Relaxed crystal structures

NaCuTe (P21/m), relaxed in r2SCAN+rVV10:
{"group": "P2_1/m", "cell": {"a": 4.349, "b": 4.32, "c": 7.064, "beta": 89.57}, "sites": [["Cu", "2e", 0.7908, 0.25, 0.9999], ["Te", "2e", 0.273, 0.25, 0.2226], ["Na", "2e", 0.2384, 0.25, 0.6712]]}

KCuZnTe2 (Cm), relaxed in r2SCAN+rVV10:
{"group": "Cm", "cell": {"a": 15.23, "b": 4.225, "c": 4.243, "beta": 103.02}, "sites": [["K", "2a", 0, 0, 0], ["Cu", "2a", 0.7515, 0, 0.1954], ["Zn", "2a", 0.2496, 0, 0.783], ["Te", "2a", 0.3594, 0, 0.3734], ["Te", "2a", 0.6405, 0, 0.6234]]}

NaCuZnTe2 (P3m1), relaxed in r2SCAN+rVV10:
{"group": "P3m1", "cell": {"a": 4.3, "c": 7.627}, "sites": [["Na", "1a", 0, 0, 0], ["Te", "1b", "1/3", "2/3", 0.2423], ["Te", "1c", "2/3", "1/3", 0.7209], ["Cu", "1c", "2/3", "1/3", 0.3538], ["Zn", "1b", "1/3", "2/3", 0.5826]]}

CsCuMgTe2 (I-4m2), relaxed in r2SCAN+rVV10:
{"group": "I-4m2", "cell": {"a": 4.431, "c": 15.715}, "sites": [["Cs", "2a", 0, 0, 0], ["Cu", "2c", 0, 0.5, 0.25], ["Mg", "2d", 0, 0.5, 0.75], ["Te", "4e", 0, 0, 0.3534]]}

K2LiCuTe2 (P-4m2), relaxed in r2SCAN+rVV10:
{"group": "P-4m2", "cell": {"a": 4.667, "c": 7.591}, "sites": [["Cu", "1a", 0, 0, 0], ["Li", "1b", 0.5, 0.5, 0], ["Te", "2g", 0, 0.5, 0.1936], ["K", "2g", 0, 0.5, 0.6678]]}

CsCuCdTe2 (I-4m2), relaxed in r2SCAN+rVV10:
{"group": "I-4m2", "cell": {"a": 4.467, "c": 15.718}, "sites": [["Cs", "2a", 0, 0, 0], ["Cu", "2c", 0, 0.5, 0.25], ["Cd", "2d", 0, 0.5, 0.75], ["Te", "4e", 0, 0, 0.3575]]}

KCuCdTe2 (I-4m2), relaxed in r2SCAN+rVV10:
{"group": "I-4m2", "cell": {"a": 4.355, "c": 15.139}, "sites": [["K", "2a", 0, 0, 0], ["Cu", "2c", 0, 0.5, 0.25], ["Cd", "2d", 0, 0.5, 0.75], ["Te", "4e", 0, 0, 0.366]]}

CsCuMnTe2 (I-4m2), relaxed in r2SCAN+rVV10:
{"group": "I-4m2", "cell": {"a": 4.35, "c": 15.649}, "sites": [["Cs", "2a", 0, 0, 0], ["Cu", "2c", 0, 0.5, 0.25], ["Mn", "2d", 0, 0.5, 0.75], ["Te", "4e", 0, 0, 0.3516]]}

CsCuCdTe2 (I-4m2), relaxed in r2SCAN:
{"group": "I-4m2", "cell": {"a": 4.512, "c": 15.948}, "sites": [["Cs", "2a", 0, 0, 0], ["Cu", "2c", 0, 0.5, 0.25], ["Cd", "2d", 0, 0.5, 0.75], ["Te", "4e", 0, 0, 0.3555]]}

CsCuHgTe2 (I-4m2), relaxed in r2SCAN:
{"group": "I-4m2", "cell": {"a": 4.526, "c": 15.874}, "sites": [["Cs", "2a", 0, 0, 0], ["Cu", "2c", 0, 0.5, 0.25], ["Hg", "2d", 0, 0.5, 0.75], ["Te", "4e", 0, 0, 0.3569]]}

Rb2LiCuTe2 (P-4m2), relaxed in r2SCAN+rVV10:
{"group": "P-4m2", "cell": {"a": 4.768, "c": 7.86}, "sites": [["Cu", "1a", 0, 0, 0], ["Li", "1b", 0.5, 0.5, 0], ["Te", "2g", 0, 0.5, 0.1808], ["Rb", "2g", 0, 0.5, 0.6641]]}

TlCuMgTe2 (I-4m2), relaxed in r2SCAN+rVV10:
{"group": "I-4m2", "cell": {"a": 4.296, "c": 14.898}, "sites": [["Tl", "2a", 0, 0, 0], ["Cu", "2c", 0, 0.5, 0.25], ["Mg", "2d", 0, 0.5, 0.75], ["Te", "4e", 0, 0, 0.364]]}

CsCuMgTe2 (Cccm), relaxed in r2SCAN+rVV10:
{"group": "Cccm", "cell": {"a": 6.155, "b": 15.629, "c": 6.459}, "sites": [["Cu", "4a", 0, 0, 0.25], ["Mg", "4b", 0, 0.5, 0.25], ["Cs", "4f", 0.25, 0.75, 0], ["Te", "8l", 0.2362, 0.1019, 0]]}

CsCuMgTe2 (P2/m), relaxed in r2SCAN+rVV10:
{"group": "P2/m", "cell": {"a": 6.175, "b": 6.433, "c": 8.366, "beta": 111.01}, "sites": [["Cu", "2i", 0, 0.2249, 0], ["Mg", "2j", 0.5, 0.2525, 0], ["Cs", "1h", 0.5, 0.5, 0.5], ["Cs", "1c", 0, 0, 0.5], ["Te", "2m", 0.3481, 0, 0.2096], ["Te", "2n", 0.8696, 0.5, 0.1981]]}

CsCuMgTe2 (P3m1), relaxed in r2SCAN+rVV10:
{"group": "P3m1", "cell": {"a": 4.486, "c": 9.298}, "sites": [["Cs", "1a", 0, 0, 0], ["Te", "1b", "1/3", "2/3", 0.2897], ["Te", "1c", "2/3", "1/3", 0.6977], ["Cu", "1c", "2/3", "1/3", 0.3299], ["Mg", "1b", "1/3", "2/3", 0.5849]]}
